Relaxed structures: amorphous SiO2/HfO2 with an oxide layer of 75% Nd and 25% Ge

Each slab has the added oxide between SiO2 below and HfO2 above. Learned potentials melted, quenched and relaxed it. DFT then relaxed only its middle, for up to 12 steps.

A slab (Ge2Hf24Nd6O109Si24), relaxed in r2SCAN:
165
Lattice="10.5 0 0 0 10.5 0 0 0 30" pbc="T T F"
O 3.56 4.599 5.498
O 1.228 3.155 5.701
O 5.62 2.829 5.825
O 6.222 5.467 5.753
O 1.014 5.761 5.851
O 0.452 0.403 6.096
Si 5.069 4.354 6.145
O 6.392 0.08 6.209
Si 2.032 4.522 6.15
O 8.871 6.285 6.166
O 6.923 8.059 6.274
O 0.21 8.219 6.356
Si 7.275 6.494 6.508
Si 0.953 1.858 6.662
Si 10.4 6.647 6.653
Si 6.131 1.59 6.777
Si 10.399 9.663 7.029
Si 7.186 9.444 7.088
O 8.786 9.761 7.199
O 2.431 1.623 7.272
O 7.603 1.926 7.336
O 10.278 2.245 7.716
O 4.848 4.446 7.752
O 2.263 4.556 7.762
O 5.017 1.381 7.93
O 8.531 4.134 8.092
O 7.056 6.276 8.099
Si 8.781 2.547 8.224
O 0.083 6.417 8.263
Si 3.51 1.493 8.464
O 0.661 9.747 8.474
O 6.623 9.384 8.624
Si 3.548 4.322 8.721
Si 7.683 5.137 9.03
O 3.064 0.186 9.273
O 3.448 2.837 9.368
Si 1.554 10.295 9.72
O 8.63 2.197 9.795
Si 10.268 6.067 9.79
O 6.779 4.043 9.885
O 3.614 5.413 9.86
O 8.668 5.88 10.076
Si 6.444 10.087 10.106
O 6.371 1.205 10.305
O 0.851 1.062 10.447
O 0.542 4.753 10.351
Si 7.261 2.603 10.642
O 0.159 7.317 10.737
O 5.084 9.429 10.752
O 1.892 9.203 10.868
O 7.64 9.506 11.069
Si 3.811 5.512 11.466
O 3.817 7.14 11.624
Si 0.949 4.531 11.926
Si 4.684 8.418 11.933
Si 0.525 1.379 12.026
O 5.114 4.883 12.052
O 7.401 2.916 12.195
O 2.48 4.926 12.175
O 0.727 2.985 12.334
Si 10.396 7.25 12.33
O 9.62 0.884 12.51
Si 7.616 8.774 12.499
Si 1.984 9.4 12.462
O 8.816 7.654 12.587
O 6.134 7.963 12.617
O 1.684 0.447 12.849
O 0.062 5.677 12.758
O 3.605 9.232 12.951
O 0.919 8.3 13.065
Nd 6.921 5.317 13.225
O 7.669 9.649 13.833
Nd 8.377 1.669 14.221
O 8.465 4.054 14.495
Nd 4.367 0.243 14.918
O 6.156 1.591 15.005
O 5.61 5.439 15.084
O 8.238 6.771 15.108
Hf 8.723 8.863 15.501
O 3.179 1.953 15.557
O 9.536 0.157 15.678
Ge 8.712 5.23 15.787
O 2.291 6.912 15.811
Nd 5.595 3.463 16.17
O 10.426 5.513 16.271
O 10.497 8.24 16.354
Si 0.901 6.907 16.57
Nd 4.452 7.104 16.575
O 3.905 9.476 16.654
Ge 2.368 2.604 16.945
O 7.504 9.081 16.913
O 0.711 3.087 17.037
O 7.76 4.327 16.974
O 3.458 3.993 17.171
Nd 0.191 10.263 17.865
O 2.461 1.313 18.236
O 1.006 6.59 18.174
Hf 0.251 4.659 18.356
O 8.688 0.82 18.479
O 5.682 3.295 18.536
O 3.407 6.526 18.466
O 5.471 8.469 18.462
O 5.77 5.76 18.618
O 8.961 5.932 18.611
O 5.622 0.522 18.653
Hf 7.318 9.729 18.822
Hf 3.9 9.788 18.785
O 1.938 9.05 18.936
Hf 4.021 4.601 19.065
Hf 7.451 4.553 19.055
O 9.385 8.869 19.13
O 9.429 3.534 19.286
O 1.861 3.935 19.384
Hf 2.206 7.273 19.931
Hf 5.632 1.909 20.136
Hf 5.517 7.231 20.114
Hf 9.036 7.202 20.147
Hf 8.947 1.816 20.176
Hf 2.236 2.066 20.22
O 7.229 8.325 20.286
O 0.396 1.093 20.425
O 7.289 3.067 20.438
O 3.89 8.453 20.394
O 3.751 0.646 20.524
O 3.996 3.133 20.457
O 0.384 6.271 20.598
O 7.312 0.548 20.652
O 3.865 5.861 20.707
O 7.366 5.853 20.656
O 2.093 1.846 22.294
O 5.595 1.85 22.291
O 9.087 1.853 22.295
O 2.109 7.095 22.287
O 5.602 7.099 22.287
O 9.095 7.1 22.293
O 2.101 4.568 22.486
O 5.601 4.571 22.489
O 9.101 4.574 22.496
O 2.098 9.82 22.483
O 5.602 9.823 22.481
O 9.1 9.822 22.485
Hf 0.348 0.436 22.776
Hf 3.849 0.437 22.771
Hf 7.349 0.442 22.774
Hf 0.353 5.683 22.776
Hf 3.853 5.686 22.773
Hf 7.349 5.689 22.779
Hf 2.099 3.1 23.879
Hf 5.598 3.1 23.879
Hf 9.097 3.101 23.883
Hf 2.103 8.348 23.871
Hf 5.602 8.351 23.871
Hf 9.1 8.353 23.876
O 0.343 1.804 24.249
O 3.848 1.806 24.246
O 0.358 7.054 24.243
O 3.857 7.057 24.244
O 7.342 1.808 24.251
O 0.353 4.246 24.308
O 3.847 4.249 24.304
O 7.348 4.251 24.308
O 7.347 7.059 24.251
O 0.351 9.495 24.302
O 3.85 9.499 24.296
O 7.352 9.502 24.299

A slab (Ge2Hf24Nd6O109Si24), relaxed in r2SCAN:
165
Lattice="10.5 0 0 0 10.5 0 0 0 29" pbc="T T F"
O 8.038 7.598 5.072
O 9.515 9.741 5.095
O 1.297 8.131 5.158
O 1.598 0.231 5.322
O 1.614 5.299 5.275
O 8.597 4.931 5.458
O 2.584 2.646 5.572
O 6.602 9.758 5.551
Si 8.099 9.102 5.702
Si 0.568 9.525 5.655
O 4.185 0.449 6.033
Si 8.619 6.443 6.036
Si 1.216 6.733 5.998
O 0.085 3.268 6.07
Si 1.607 3.85 6.08
Si 2.69 1.112 6.154
O 10.165 6.702 6.438
Si 9.147 3.828 6.533
O 7.977 2.748 6.699
Si 5.559 10.349 6.691
O 2.138 6.81 7.333
O 8.351 9.051 7.314
O 0.426 9.484 7.281
O 6.371 1.012 7.438
O 7.773 6.522 7.409
O 2.039 4.202 7.598
O 2.243 1.185 7.724
O 9.152 0.88 7.899
Si 7.746 1.691 7.895
O 5.19 9.317 7.923
O 9.245 4.48 8.041
Si 9.56 9.828 8.069
Si 2.451 5.575 8.346
Si 8.066 5.465 8.589
O 4.051 5.562 8.591
O 6.657 4.666 8.668
Si 2.514 0.986 9.29
O 7.643 2.209 9.423
Si 5.229 4.848 9.461
Si 4.938 9.639 9.511
O 4.04 0.515 9.552
O 1.584 5.961 9.62
O 9.621 9.322 9.607
O 1.429 10.451 9.916
O 2.234 2.421 9.966
O 4.621 3.47 10.033
O 8.539 5.965 10.117
O 3.896 8.556 10.195
O 6.29 9.59 10.369
Si 10.498 10.252 10.618
O 9.716 1.128 10.783
Si 8.567 2.243 10.755
O 9.414 3.62 10.794
O 5.513 5.735 10.826
Si 3.294 3.142 10.944
Si 1.772 5.896 11.207
Si 9.322 5.123 11.353
O 2.58 4.527 11.482
Si 3.444 8.526 11.748
O 0.253 5.813 11.759
O 2.478 7.203 11.854
O 7.617 1.973 12.024
Nd 7.148 8.462 12.102
O 0.033 9.517 12.064
O 3.609 2.285 12.218
O 2.602 9.789 12.333
Si 5.543 5.371 12.41
O 4.804 8.645 12.674
O 5.972 3.857 12.797
O 8.623 5.059 12.775
O 6.558 6.44 13.09
O 4.146 5.669 13.188
Si 1.203 9.92 13.179
Si 6.697 2.442 13.289
O 5.76 1.185 13.695
O 0.961 0.903 13.77
Nd 2.684 2.589 14.17
O 7.041 9.305 14.227
O 1.234 8.769 14.331
Hf 5.138 9.888 14.39
O 7.698 2.988 14.461
Hf 7.697 5.278 14.542
O 0.775 3.763 14.803
Ge 4.362 6.208 14.84
O 8.799 6.882 14.918
O 3.206 0.307 15.202
Nd 0.505 6.027 15.296
O 4.505 7.885 15.285
Nd 9.741 2.281 15.517
O 5.805 5.37 15.487
O 4.524 2.694 15.649
O 3.073 5.346 15.654
O 10.166 0.085 16.12
O 8.957 4.613 16.088
Hf 1.412 9.651 16.178
Nd 8.435 8.956 16.268
O 5.297 10.016 16.448
O 0.216 8.078 16.771
Hf 4.023 1.167 16.871
Hf 4.545 4.282 17.036
Hf 4.74 8.206 17.43
O 2.599 8.323 17.388
O 3.084 2.948 17.561
O 6.296 3.494 17.599
O 2.256 0.416 17.671
O 0.463 5.573 17.722
O 6.849 7.788 17.738
O 7.706 0.14 17.788
Ge 9.468 4.576 17.76
O 4.451 6.268 17.839
O 10.182 3.003 17.905
Hf 1.029 7.494 18.631
O 4.669 0.557 18.848
O 8.266 5.098 18.903
Nd 1.728 3.69 19.092
O 9.621 7.673 19.129
Hf 6.671 0.247 19.32
O 4.467 4.321 19.307
O 4.353 8.307 19.417
Hf 6.472 3.906 19.454
Hf 7.775 7.251 19.461
Hf 2.76 0.082 19.623
O 2.113 5.98 19.765
Hf 4.158 6.403 19.921
O 1.598 8.993 20.001
O 1.792 1.723 20.14
O 6.829 2.067 20.13
O 6.316 5.853 20.173
O 6.968 8.965 20.175
O 2.961 0.247 21.776
O 8.212 0.247 21.78
O 2.959 3.747 21.778
O 8.211 3.747 21.782
O 2.962 7.247 21.775
O 8.213 7.246 21.78
O 0.433 0.247 21.969
O 5.683 0.247 21.973
O 0.431 3.748 21.973
O 5.681 3.745 21.972
O 0.432 7.248 21.972
O 5.685 7.246 21.971
Hf 1.547 1.998 22.259
Hf 6.799 1.997 22.265
Hf 1.547 5.499 22.259
Hf 6.798 5.495 22.263
Hf 1.549 8.997 22.257
Hf 6.8 8.997 22.262
Hf 4.212 0.245 23.362
Hf 9.464 0.246 23.363
Hf 4.21 3.745 23.363
Hf 9.461 3.746 23.366
Hf 4.212 7.246 23.359
Hf 9.462 7.247 23.365
O 2.916 1.999 23.734
O 8.168 1.999 23.74
O 2.915 5.501 23.733
O 8.166 5.498 23.738
O 2.917 9 23.732
O 8.167 8.999 23.738
O 0.109 1.995 23.786
O 5.358 1.996 23.789
O 0.109 5.497 23.787
O 5.356 5.495 23.785
O 0.11 8.997 23.785
O 5.358 8.995 23.785

A slab (Ge2Hf24Nd6O109Si24), relaxed in r2SCAN:
165
Lattice="10.5 0 0 0 10.5 0 0 0 30" pbc="T T F"
O 3.55 8.438 5.499
O 6.117 7.909 5.561
O 8.722 7.001 5.732
O 0.806 8.001 5.694
O 2.307 5.9 5.94
Si 2.321 7.546 6.121
O 5.354 0.035 6.158
O 6.654 5.325 6.201
Si 4.986 8.916 6.186
Si 7.18 6.887 6.291
O 6.625 2.439 6.563
Si 10.06 7.42 6.598
O 7.717 10.283 7.027
Si 6.469 0.862 7.083
O 0.992 3.598 7.134
Si 6.401 3.985 7.144
Si 1.484 5.181 7.189
O 0.138 6.085 7.358
O 9.618 8.591 7.649
O 4.889 4.062 7.713
O 2.421 7.739 7.736
O 7.299 7.582 7.777
O 4.834 8.659 7.792
Si 8.091 9.01 8.014
O 7.447 4.266 8.343
O 2.571 5.163 8.415
Si 1.266 2.675 8.469
O 0.709 1.144 8.582
Si 3.432 8.661 8.586
O 2.777 10.134 8.579
O 6.251 1.048 8.708
O 2.889 2.609 8.66
Si 3.678 4.028 8.78
Si 1.522 0.009 9.54
O 7.665 9.501 9.512
O 0.668 3.585 9.721
Si 7.857 4.618 9.845
O 9.149 5.541 9.913
Si 6.636 0.163 10.023
O 0.524 9.304 10.016
O 1.006 6.662 10.208
O 3.55 8.354 10.177
O 4.133 4.262 10.301
Ge 0.23 5.102 10.538
O 8.236 3.256 10.634
O 6.565 5.309 10.563
O 5.194 10.256 10.586
O 2.476 0.274 10.889
Si 0.509 7.985 11.031
Si 3.753 9.736 11.068
O 7.347 0.949 11.254
Si 5.339 4.575 11.315
O 9.568 7.652 11.739
Si 7.467 2.458 11.809
O 5.957 3.163 11.934
O 0.471 4.918 12.245
O 1.497 8.27 12.268
O 4.811 5.3 12.627
O 3.952 9.399 12.615
Si 8.97 7.365 13.24
O 8.063 2.779 13.258
O 7.691 8.378 13.322
Nd 2.572 5.199 13.463
O 8.456 5.866 13.631
O 1.554 2.966 13.698
Si 4.537 9.234 14.082
O 1.127 0.266 14.214
Nd 6.38 4.285 14.242
Hf 1.397 8.742 14.193
Nd 9.945 4.068 14.275
O 5.286 7.784 14.326
O 10.014 7.947 14.377
O 5.945 10.069 14.431
Si 6.718 8.574 14.567
Si 1.548 1.73 14.699
O 2.523 7.107 14.66
O 3.292 9.594 14.995
O 3.951 4.261 15.068
O 5.531 2.339 15.206
O 2.937 1.679 15.599
O 0.961 5.263 15.574
O 0.391 2.179 15.812
Si 4.108 2.844 15.826
O 8.12 3.638 15.89
O 7.285 8.393 16.034
O 1.193 8.609 16.345
O 9.045 0.438 16.471
Nd 6.731 1.004 16.635
Hf 1.977 6.581 16.643
Nd 9.335 8.655 17.023
Hf 2.832 9.885 16.969
Si 10.243 1.354 17.059
O 4.839 10.324 17.168
O 3.6 8.056 17.306
O 4.261 2.97 17.41
Ge 8.474 3.842 17.592
O 0.783 0.302 17.787
O 8.866 5.438 17.999
O 9.688 2.539 18.074
O 3.023 5.495 18.06
Hf 5.433 8.603 18.233
O 7.407 9.788 18.253
O 7.101 2.961 18.352
O 0.928 6.95 18.466
O 6.606 6.997 18.567
O 1.679 2.787 18.88
Hf 3.363 3.731 19.025
O 2.829 9.987 19.042
O 9.651 8.849 19.416
Hf 2.492 6.657 19.767
O 4.352 7.466 19.808
Hf 0.844 9.96 19.85
O 5.005 4.642 19.949
O 5.515 9.773 19.883
O 4.567 2.093 19.959
Nd 9.402 6.365 20.03
Hf 7.974 9.963 20.14
O 9.809 0.783 20.191
Hf 0.298 2.621 20.223
Hf 6.369 3.074 20.211
Hf 5.967 6.405 20.3
Hf 3.964 0.278 20.447
O 10.032 4.317 20.386
O 2.273 4.896 20.631
O 1.907 1.046 20.829
O 7.182 1.286 20.773
O 7.328 4.845 20.767
O 7.384 8.077 20.819
O 1.674 8.289 20.769
O 3.454 2.994 22.412
O 8.703 2.991 22.411
O 3.455 6.483 22.411
O 8.704 6.488 22.41
O 3.458 9.984 22.406
O 8.71 9.986 22.41
O 0.924 2.987 22.601
O 6.175 2.988 22.605
O 0.926 6.486 22.602
O 6.176 6.486 22.607
O 0.93 9.987 22.609
O 6.181 9.985 22.599
Hf 2.041 1.238 22.891
Hf 7.293 1.238 22.887
Hf 2.045 4.737 22.893
Hf 7.294 4.737 22.893
Hf 2.045 8.235 22.889
Hf 7.296 8.236 22.892
Hf 4.707 2.987 23.997
Hf 9.956 2.987 23.995
Hf 4.707 6.485 23.998
Hf 9.958 6.486 23.996
Hf 4.71 9.984 23.99
Hf 9.957 9.986 23.998
O 0.601 1.238 24.42
O 3.41 1.239 24.362
O 5.851 1.234 24.412
O 8.658 1.24 24.363
O 0.605 4.734 24.419
O 3.411 4.744 24.371
O 5.855 4.733 24.422
O 8.662 4.744 24.368
O 0.606 8.234 24.418
O 3.414 8.237 24.361
O 5.856 8.238 24.419
O 8.664 8.239 24.368

A slab (Ge2Hf24Nd6O109Si24), relaxed in r2SCAN:
165
Lattice="10.5 0 0 0 10.5 0 0 0 29" pbc="T T F"
O 10.174 3.996 5.107
O 0.719 6.55 5.175
O 10.313 9.225 5.268
O 7.575 3.194 5.409
O 9.475 1.37 5.499
O 2.319 4.42 5.486
O 6.128 1.006 5.585
Si 0.816 5 5.74
Si 9.132 2.937 5.816
O 4.923 3.544 5.76
Si 0.765 8.012 5.879
O 2.261 8.677 5.939
O 4.152 6.164 6.028
Si 6.217 2.586 6.086
Si 10.264 0.127 6.152
O 5.412 8.695 6.162
O 3.888 0.28 6.339
Si 3.755 4.588 6.259
O 1.303 0.606 6.368
Si 5.433 10.312 6.48
Si 2.505 10.096 6.741
Si 4.936 7.294 6.904
O 0.504 5.069 7.338
O 9.269 3.171 7.42
O 6.242 6.45 7.352
O 0.287 7.834 7.423
O 9.679 10.195 7.615
O 6.409 2.52 7.712
O 3.454 4.271 7.822
O 8.171 8.088 7.773
O 6.099 10.469 7.962
Si 9.75 4.507 8.205
O 4.032 7.667 8.209
Si 9.619 8.668 8.173
O 8.523 5.543 8.331
Si 7.463 6.754 8.344
O 2.544 9.824 8.333
Si 6.594 1.3 8.773
Si 3.186 8.623 9.208
Si 3.481 4.193 9.419
O 8.03 1.042 9.494
O 10.249 3.989 9.642
O 9.944 8.496 9.727
O 2.194 5.001 9.944
O 6.944 7.165 9.851
O 3.337 2.656 9.999
O 4.827 4.841 10.049
O 1.873 8.137 10.022
O 5.686 1.608 10.063
O 4.178 9.255 10.323
O 10.209 0.147 10.612
Si 0.709 9.207 10.639
Si 0.81 4.649 10.662
Si 8.574 0.312 10.845
Si 4.488 2.076 11.018
O 0.192 6.064 11.091
O 7.694 9.46 11.128
Si 7.194 7.89 11.282
O 1.903 10.28 11.3
Si 5.208 4.785 11.664
Si 3.47 9.861 11.671
O 0.971 3.707 11.949
O 4.096 0.828 11.96
O 6.746 5.009 11.971
O 8.483 7.123 11.985
O 4.838 3.234 12.079
Si 10.08 7.073 12.135
O 0.295 8.527 12.126
O 8.607 1.061 12.291
Nd 0.513 1.481 12.436
O 4.151 5.761 12.448
O 6.094 7.985 12.44
O 3.58 8.888 12.902
O 10.374 6.568 13.642
Hf 4.473 7.264 13.741
Nd 8.002 5.335 13.792
Nd 1.689 4.761 14.033
Nd 7.293 10.035 13.969
O 2.041 2.396 14.14
O 0.999 10.429 14.214
O 9.066 8.874 14.534
O 9.893 4.089 14.638
O 6.112 6.253 14.635
O 2.355 7.262 14.576
Hf 0.492 8.469 14.572
O 5.465 8.811 15.096
O 3.771 5.459 15.203
Ge 1.634 1.191 15.323
O 6.941 3.888 15.308
O 7.028 1.166 15.53
O 0.261 1.861 16.234
Hf 5.43 5.11 16.16
Si 6.991 2.563 16.293
O 1.391 4.862 16.413
O 0.78 7.954 16.459
Hf 10.065 3.95 16.603
O 2.343 0.472 16.715
Hf 2.497 6.583 16.657
Ge 5.303 8.478 16.783
O 5.584 3.001 17.113
O 5.964 6.855 17.186
O 8.311 2.825 17.254
O 3.595 8.333 17.268
O 9.236 5.596 17.442
O 3.995 5.503 17.782
O 9.957 10.024 17.853
O 5.691 9.653 18.02
Hf 0.864 1.089 18.099
O 0.215 2.994 18.443
Hf 0.557 8.411 18.424
O 2.937 2.475 18.538
O 1.649 6.674 18.549
Hf 4.907 2.536 19.026
O 1.824 9.847 19.026
O 6.963 4.796 19.096
O 6.887 1.666 19.221
Hf 5.456 6.17 19.226
Hf 3.799 9.529 19.176
Nd 7.864 9.81 19.226
Nd 2.06 4.437 19.323
Hf 8.55 6.079 19.261
Hf 8.6 2.715 19.38
O 7.061 7.468 19.405
O 9.669 7.852 19.744
O 9.605 1.05 19.849
O 4.472 0.748 19.889
O 4.485 4.33 19.933
O 4.394 7.812 19.92
O 9.577 4.474 19.994
O 3.095 2.639 21.542
O 8.346 2.641 21.547
O 3.087 6.125 21.545
O 8.336 6.125 21.547
O 3.094 9.629 21.544
O 8.346 9.629 21.545
O 0.369 2.631 21.737
O 5.62 2.634 21.739
O 0.363 6.127 21.741
O 5.612 6.133 21.746
O 0.37 9.626 21.733
O 5.616 9.63 21.74
Hf 4.505 0.883 22.028
Hf 9.756 0.878 22.027
Hf 4.499 4.382 22.032
Hf 9.746 4.378 22.032
Hf 4.499 7.88 22.032
Hf 9.751 7.876 22.029
Hf 1.837 2.63 23.125
Hf 7.088 2.633 23.129
Hf 1.832 6.125 23.128
Hf 7.083 6.131 23.132
Hf 1.836 9.626 23.124
Hf 7.086 9.63 23.126
O 3.127 0.882 23.493
O 8.379 0.883 23.493
O 3.123 4.379 23.503
O 8.373 4.381 23.508
O 3.124 7.878 23.5
O 8.376 7.878 23.498
O 0.689 0.876 23.552
O 5.939 0.882 23.555
O 0.682 4.377 23.558
O 5.932 4.381 23.561
O 0.685 7.879 23.557
O 5.935 7.885 23.562

A slab (Ge2Hf24Nd6O109Si24), relaxed in r2SCAN:
165
Lattice="10.5 0 0 0 10.5 0 0 0 29" pbc="T T F"
O 3.506 0.895 5
O 6.03 0.002 5.128
O 8.492 1.073 5.229
O 0.724 1.404 5.151
O 3.828 8.836 5.44
Si 4.524 10.298 5.664
Si 2.151 1.126 5.883
Si 9.848 1.529 6.008
O 1.508 7.546 6.001
Si 7.138 0.727 6.074
O 4.62 3.964 6.113
O 7.426 4.479 6.057
O 1.972 4.996 6.21
O 9.909 5.659 6.291
O 9.697 3.078 6.415
Si 2.565 8.672 6.484
O 6.497 2.115 6.644
O 1.912 10.171 6.605
Si 6.124 3.7 6.716
Si 0.924 6.165 6.675
O 2.488 2.455 6.779
Si 3.104 3.962 6.78
Si 8.919 4.444 6.763
O 4.598 0.019 7.302
O 9.974 0.565 7.321
O 7.571 10.186 7.257
O 3.237 8.404 7.958
Si 8.942 10.105 8.139
O 3.309 4.565 8.245
O 0.801 6.593 8.244
O 6.092 4.233 8.259
O 8.658 4.427 8.381
O 9.435 8.549 8.374
Si 4.135 9.627 8.587
O 8.101 6.559 8.94
Si 9.704 7.024 8.907
Si 7.268 5.06 9.16
O 5.368 8.823 9.308
O 8.903 0.344 9.629
O 3.443 0.045 9.682
Si 2.756 4.02 9.653
O 1.304 4.713 9.674
O 2.553 2.425 9.889
O 5.099 2.184 10.136
O 6.042 6.236 10.236
O 7.235 3.967 10.445
Si 3.681 1.433 10.495
O 10.138 6.643 10.457
Si 5.877 7.847 10.493
O 3.627 4.548 10.871
Si 0.849 5.65 10.87
Si 6.352 2.74 10.987
O 7.258 8.545 11.039
Si 8.71 0.93 11.12
O 7.174 1.382 11.322
O 9.527 2.298 11.576
O 1.879 6.637 11.693
O 4.838 7.916 11.796
O 3.668 1.016 12.049
O 0.609 4.471 11.961
O 8.95 10.202 12.212
Nd 4.674 5.582 12.314
Si 9.837 3.643 12.448
O 5.9 3.33 12.473
Si 7.887 8.944 12.457
O 8.801 4.928 12.667
O 8.767 7.687 13.026
Si 1.696 7.076 13.248
Nd 4.144 9.687 13.221
O 1.76 8.67 13.455
Si 9.16 6.231 13.615
O 6.802 9.363 13.58
O 10.28 3.193 13.925
O 0.285 6.489 13.948
Ge 5.247 2.627 13.975
O 2.964 6.415 14.028
O 3.866 3.668 14.055
O 5.237 0.957 14.375
O 8.328 5.902 14.954
Nd 0.225 9.5 15.068
O 9.503 0.89 15.249
O 6.358 3.151 15.245
Ge 10.116 2.523 15.486
O 2.33 10.346 15.573
Nd 7.126 10.424 15.603
Nd 2.936 4.799 15.656
O 4.818 9.351 15.819
O 5.279 5.634 15.913
Hf 7.112 4.808 16.05
O 8.787 8.685 16.019
O 1.236 2.925 16.148
O 8.791 3.292 16.364
Si 3.58 10.149 16.511
Nd 5.203 7.47 17.322
O 3.991 0.928 17.467
O 3.01 6.362 17.634
O 7.34 6.388 17.57
O 6.94 1.335 17.822
O 3.45 3.619 17.849
O 3.202 9.1 17.791
O 6.951 9.137 17.814
O 0.206 9.191 17.803
O 10.326 1.415 17.931
O 10.468 6.675 17.892
Hf 8.746 7.943 17.868
O 6.822 3.883 17.981
Hf 1.504 2.647 18.199
Hf 5.234 2.505 18.281
Hf 8.661 2.596 18.347
O 10.408 3.887 18.274
Hf 1.634 7.727 18.38
O 5.151 6.261 19.346
O 1.858 1.034 19.384
Hf 3.417 5.138 19.414
Hf 6.938 10.373 19.419
Hf 10.454 10.467 19.392
Hf 6.954 5.339 19.477
Hf 10.337 5.381 19.544
Hf 3.563 10.34 19.507
O 5.18 1.143 19.725
O 8.65 1.075 19.733
O 8.632 6.443 19.718
O 8.771 9.088 19.713
O 1.692 6.347 19.837
O 1.82 3.783 19.909
O 5.117 3.779 19.899
O 8.56 3.874 19.939
O 1.729 9.056 19.948
O 5.176 9.113 19.898
O 3.431 4.968 21.567
O 6.936 4.966 21.563
O 10.446 4.967 21.567
O 3.44 10.216 21.575
O 6.943 10.217 21.577
O 10.445 10.218 21.571
O 3.443 2.44 21.768
O 6.947 2.442 21.765
O 10.445 2.441 21.77
O 3.438 7.691 21.769
O 6.94 7.691 21.76
O 10.439 7.692 21.763
Hf 5.193 3.557 22.049
Hf 1.693 3.558 22.056
Hf 8.696 3.555 22.052
Hf 1.689 8.809 22.056
Hf 5.19 8.808 22.059
Hf 8.691 8.809 22.055
Hf 6.938 6.221 23.148
Hf 3.444 0.971 23.159
Hf 6.946 0.974 23.159
Hf 10.445 0.969 23.159
Hf 3.436 6.219 23.153
Hf 10.439 6.222 23.152
O 1.69 4.928 23.529
O 5.186 4.928 23.518
O 8.689 4.93 23.519
O 1.692 10.177 23.531
O 5.193 10.178 23.532
O 8.698 10.178 23.529
O 1.696 2.12 23.586
O 5.197 2.12 23.578
O 8.694 2.121 23.586
O 1.685 7.371 23.582
O 5.191 7.368 23.581
O 8.686 7.37 23.58
